Relaxed crystal structures

SrO (Fm-3m), relaxed in vdW-DF-cx:
{"group": "Fm-3m", "cell": {"a": 5.136}, "sites": [["Sr", "4a", 0, 0, 0], ["O", "4b", 0.5, 0.5, 0.5]]}

Sr2Ge (Pnma), relaxed in vdW-DF-cx:
{"group": "Pnma", "cell": {"a": 7.996, "b": 5.117, "c": 9.513}, "sites": [["Sr", "4c", 0.0186, 0.25, 0.1769], ["Sr", "4c", 0.1533, 0.25, 0.5782], ["Ge", "4c", 0.2522, 0.25, 0.8979]]}

RhAs2 (P21/c), relaxed in vdW-DF-cx:
{"group": "P2_1/c", "cell": {"a": 6.069, "b": 6.089, "c": 6.163, "beta": 114.49}, "sites": [["Rh", "4e", 0.2276, 0.0005, 0.2098], ["As", "4e", 0.1615, 0.13, 0.8164], ["As", "4e", 0.3437, 0.6295, 0.1291]]}
